Relaxed structures from a DFT study of these cases:
- SnCl4 adsorbed on amorphous Al2O3 with 7.2 OH per nm²
- the reaction O-H* + SnCl4 → O-SnCl3* + HCl on amorphous Al2O3 with 7.2 OH per nm²
- the reaction SnCl4 → SnCl3* + Cl* on amorphous Al2O3 with 7.2 OH per nm²

They can include metastable forms and reference structures, such as a clean host or a free molecule. Learned potentials proposed many of the starting structures, and made any amorphous part.

A slab (Al36Cl3H13O61Sn), relaxed in r2SCAN+rVV10 with the first 52 atoms held:
114
Lattice="10.3634 0 0 -0.0736 10.699 0 0 0 30" pbc="T T F"
H 0.559 4.656 6
H 9.607 0.713 6.198
H 5.632 10.403 6.731
O 0.467 5.129 6.828
O 9.748 10.666 6.761
H 9.216 6.821 7.071
O 5.081 10.394 7.52
H 5.85 3.325 7.611
H 1.074 0.032 7.696
O 8.667 6.339 7.703
O 9.895 2.857 7.856
O 7.309 9.059 7.923
O 7.394 1.112 8.008
O 5.21 2.731 8.013
O 2.407 3.369 8.13
Al 9.449 4.684 8.081
Al 1.776 5.05 8.104
O 2.843 6.349 8.106
Al 8.641 10.293 8.097
O 1.708 0.529 8.281
Al 1.059 2.227 8.485
Al 5.694 1.061 8.626
O 7.882 4.029 8.639
O 9.609 8.793 8.656
Al 8.473 2.212 8.85
Al 5.698 9.097 8.78
Al 8.071 7.672 8.858
O 3.776 9.044 9.201
Al 3.864 3.176 9.336
O 0.419 4.942 9.326
O 9.387 0.712 9.424
Al 3.141 7.388 9.432
O 4.031 1.361 9.509
O 6.329 7.542 9.528
Al 2.936 10.63 9.5
O 5.972 10.427 9.972
Al 6.879 4.149 10.114
O 0.801 2.328 10.245
O 5.134 4.168 10.174
Al 10.305 8.272 10.16
O 1.593 7.613 10.329
O 9.011 7.104 10.36
O 7.605 2.534 10.503
O 2.728 4.054 10.619
Al 0.226 0.58 10.739
O 4.096 6.629 10.674
Al 0.954 4.024 10.782
O 1.936 10.629 10.955
O 7.274 5.504 11.122
Al 5.875 6.843 11.183
O 9.971 9.604 11.252
Al 4.009 4.947 11.604
Al 5.881 10.121 11.641
Al 8.893 5.929 11.705
O 10.061 4.546 11.954
Al 8.01 1.813 12.089
Al 1.991 7.276 12.08
O 9.732 1.316 12.205
O 6.366 8.451 12.195
O 4.383 10.545 12.499
O 6.879 0.551 12.581
O 2.479 5.656 12.572
O 5.238 5.969 12.617
O 0.278 7.433 12.668
Al 2.547 10.396 12.688
O 4.498 3.593 12.801
Al 10.095 9.135 12.9
O 2.748 8.533 13.063
O 7.621 3.116 13.182
O 2.297 1.439 13.301
O 8.617 5.924 13.511
O 0.887 10.232 13.529
Al 0.376 1.215 13.718
Al 3.51 2.545 13.797
Al 6.018 3.341 13.8
Al 9.687 4.341 13.823
Al 7.07 8.511 13.873
Al 5.353 0.229 14.041
O 8.819 8.61 13.956
Al 2.251 5.412 14.311
Al 5.145 6.149 14.319
O 0.216 2.881 14.381
O 5.07 1.911 14.491
O 0.544 5.511 14.53
Al 9.954 7.043 14.456
H 1.586 3.34 14.746
O 2.557 3.716 14.759
O 6.497 7.149 14.804
O 6.613 9.987 14.794
O 9.41 0.837 14.94
O 6.041 4.721 14.926
O 3.509 6.56 14.875
Al 2.856 8.345 14.934
O 3.87 10.006 14.9
Al 7.652 5.633 15.104
O 1.004 8.025 15.177
O 8.644 4.152 15.358
Al 8.023 10.65 15.691
Al 9.219 2.506 15.76
O 8.86 6.756 15.942
H 3.858 10.1 15.87
H 0.92 8.201 16.124
O 7.623 1.598 16.316
H 8.566 7.6 16.346
O 3.014 8.594 16.692
O 8.399 9.401 16.833
H 6.991 1.874 16.981
O 10.096 2.476 17.272
H 3.178 7.856 17.277
Cl 3.123 1.738 17.358
H 8.941 9.597 17.598
Cl 1.884 5.289 17.679
Sn 1.34 3.059 18.068
Cl 1.205 2.819 20.353

A slab (Al36H14O61), relaxed in r2SCAN+rVV10 with the first 52 atoms held:
111
Lattice="10.3634 0 0 -0.0736 10.699 0 0 0 30" pbc="T T F"
H 0.559 4.656 6
H 9.607 0.713 6.199
H 5.632 10.403 6.731
O 0.467 5.129 6.829
O 9.748 10.666 6.761
H 9.216 6.821 7.071
O 5.081 10.394 7.52
H 5.85 3.325 7.611
H 1.074 0.032 7.696
O 8.667 6.339 7.703
O 9.895 2.857 7.856
O 7.309 9.059 7.923
O 7.394 1.112 8.008
O 5.21 2.731 8.013
O 2.407 3.369 8.13
Al 9.449 4.684 8.081
Al 1.776 5.05 8.104
O 2.843 6.349 8.106
Al 8.641 10.293 8.097
O 1.708 0.529 8.281
Al 1.059 2.227 8.485
Al 5.694 1.061 8.626
O 7.882 4.029 8.639
O 9.609 8.793 8.656
Al 8.473 2.212 8.85
Al 5.698 9.097 8.78
Al 8.071 7.672 8.858
O 3.776 9.044 9.201
Al 3.864 3.176 9.336
O 0.419 4.942 9.326
O 9.387 0.712 9.424
Al 3.141 7.388 9.432
O 4.031 1.361 9.509
O 6.329 7.542 9.528
Al 2.936 10.63 9.5
O 5.972 10.427 9.972
Al 6.879 4.149 10.114
O 0.801 2.328 10.245
O 5.134 4.168 10.174
Al 10.305 8.272 10.16
O 1.593 7.613 10.329
O 9.011 7.104 10.36
O 7.605 2.534 10.503
O 2.728 4.054 10.619
Al 0.226 0.58 10.739
O 4.096 6.629 10.674
Al 0.954 4.024 10.781
O 1.936 10.629 10.955
O 7.274 5.504 11.122
Al 5.875 6.843 11.183
O 9.971 9.604 11.252
Al 4.009 4.947 11.604
Al 5.879 10.12 11.64
Al 8.893 5.927 11.705
O 10.069 4.555 11.955
Al 8.005 1.817 12.092
Al 1.994 7.278 12.081
O 9.726 1.31 12.205
O 6.368 8.453 12.196
O 4.382 10.549 12.498
O 6.87 0.555 12.584
O 2.482 5.653 12.571
O 5.238 5.973 12.618
O 0.287 7.44 12.675
Al 2.549 10.401 12.686
O 4.49 3.603 12.81
Al 10.1 9.142 12.902
O 2.754 8.533 13.065
O 7.6 3.121 13.17
O 2.304 1.442 13.304
O 8.63 5.932 13.512
O 0.894 10.24 13.523
Al 0.377 1.227 13.718
Al 3.507 2.551 13.802
Al 6.013 3.347 13.807
Al 9.71 4.35 13.833
Al 7.075 8.518 13.875
Al 5.365 0.238 14.034
O 8.824 8.62 13.959
Al 2.263 5.399 14.304
Al 5.15 6.154 14.321
O 0.222 2.889 14.356
O 5.063 1.915 14.501
O 0.563 5.527 14.549
Al 9.962 7.052 14.459
O 2.59 3.719 14.813
O 6.502 7.154 14.804
O 6.624 9.997 14.793
H 1.635 3.347 14.869
O 6.042 4.727 14.933
O 3.508 6.555 14.885
Al 2.86 8.346 14.931
O 3.896 9.998 14.904
O 9.442 0.836 14.964
Al 7.662 5.63 15.102
O 1.005 8.05 15.182
O 8.652 4.153 15.35
Al 8.034 10.665 15.689
Al 9.275 2.526 15.791
O 8.862 6.763 15.939
H 3.924 10.046 15.877
H 0.897 8.266 16.117
O 7.641 1.603 16.322
H 8.562 7.605 16.34
O 3.036 8.597 16.694
O 8.393 9.405 16.833
H 7.005 1.89 16.976
O 10.212 2.637 17.234
H 3.222 7.853 17.264
H 0.158 1.87 17.71
H 8.848 9.596 17.653

A slab (Al36Cl3H13O61Sn), relaxed in r2SCAN+rVV10 with the first 52 atoms held:
114
Lattice="10.3634 0 0 -0.0736 10.699 0 0 0 30" pbc="T T F"
H 0.559 4.656 6
H 9.607 0.713 6.199
H 5.632 10.403 6.731
O 0.467 5.129 6.829
O 9.748 10.666 6.761
H 9.216 6.821 7.071
O 5.081 10.394 7.52
H 5.85 3.325 7.611
H 1.074 0.032 7.696
O 8.667 6.339 7.703
O 9.895 2.857 7.856
O 7.309 9.059 7.923
O 7.394 1.112 8.008
O 5.21 2.731 8.013
O 2.407 3.369 8.13
Al 9.449 4.684 8.081
Al 1.776 5.05 8.104
O 2.843 6.349 8.106
Al 8.641 10.293 8.097
O 1.708 0.529 8.281
Al 1.059 2.227 8.485
Al 5.694 1.061 8.626
O 7.882 4.029 8.639
O 9.609 8.793 8.656
Al 8.473 2.212 8.85
Al 5.698 9.097 8.78
Al 8.071 7.672 8.858
O 3.776 9.044 9.201
Al 3.864 3.176 9.336
O 0.419 4.942 9.326
O 9.387 0.712 9.424
Al 3.141 7.388 9.432
O 4.031 1.361 9.509
O 6.329 7.542 9.528
Al 2.936 10.63 9.5
O 5.972 10.427 9.972
Al 6.879 4.149 10.114
O 0.801 2.328 10.245
O 5.134 4.168 10.174
Al 10.305 8.272 10.16
O 1.593 7.613 10.329
O 9.011 7.104 10.36
O 7.605 2.534 10.503
O 2.728 4.054 10.619
Al 0.226 0.58 10.739
O 4.096 6.629 10.674
Al 0.954 4.024 10.781
O 1.936 10.629 10.955
O 7.274 5.504 11.122
Al 5.875 6.843 11.183
O 9.971 9.604 11.252
Al 4.009 4.947 11.604
Al 5.893 10.128 11.644
Al 8.89 5.954 11.722
O 10.021 4.528 11.919
Al 8.041 1.813 12.084
Al 1.985 7.241 12.076
O 9.746 1.299 12.217
O 6.381 8.455 12.203
O 4.391 10.538 12.503
O 6.878 0.587 12.568
O 2.486 5.631 12.595
O 5.232 5.976 12.607
O 0.246 7.383 12.62
O 4.545 3.552 12.743
Al 2.553 10.369 12.678
Al 10.104 9.093 12.9
O 2.737 8.514 13.043
O 2.302 1.414 13.314
O 7.74 3.096 13.268
O 8.566 5.895 13.535
O 0.893 10.203 13.517
Al 0.396 1.182 13.727
Al 3.542 2.523 13.741
Al 6.053 3.317 13.762
Al 9.613 4.297 13.752
Al 7.081 8.489 13.886
O 8.832 8.561 13.975
Al 5.364 0.209 14.054
Al 5.145 6.145 14.306
O 0.136 2.841 14.374
O 0.512 5.441 14.43
Al 2.237 5.398 14.359
Al 9.927 6.981 14.439
O 5.09 1.901 14.473
O 2.61 3.685 14.735
H 1.681 3.315 14.833
O 6.04 4.699 14.838
O 6.488 7.152 14.841
O 6.652 9.984 14.775
O 3.515 6.563 14.859
Al 2.845 8.325 14.922
O 3.911 9.971 14.899
O 9.491 0.756 15.027
O 0.99 7.977 15.109
Al 7.559 5.669 15.269
O 8.707 4.181 15.454
Al 9.187 2.43 15.682
Al 8.051 10.581 15.745
H 3.902 10.011 15.876
O 9.008 6.642 16.005
H 0.821 8.287 16.01
O 7.63 1.585 16.258
O 2.97 8.65 16.659
H 6.997 1.919 16.897
H 8.385 8.592 16.987
O 8.468 9.547 17.019
Cl 1.627 5.439 17.169
O 9.892 3.012 17.262
Sn 9.591 5.132 17.263
H 2.863 7.951 17.304
Cl 7.062 5.196 17.599
H 10.304 2.567 18.007
Cl 9.717 5.473 19.574
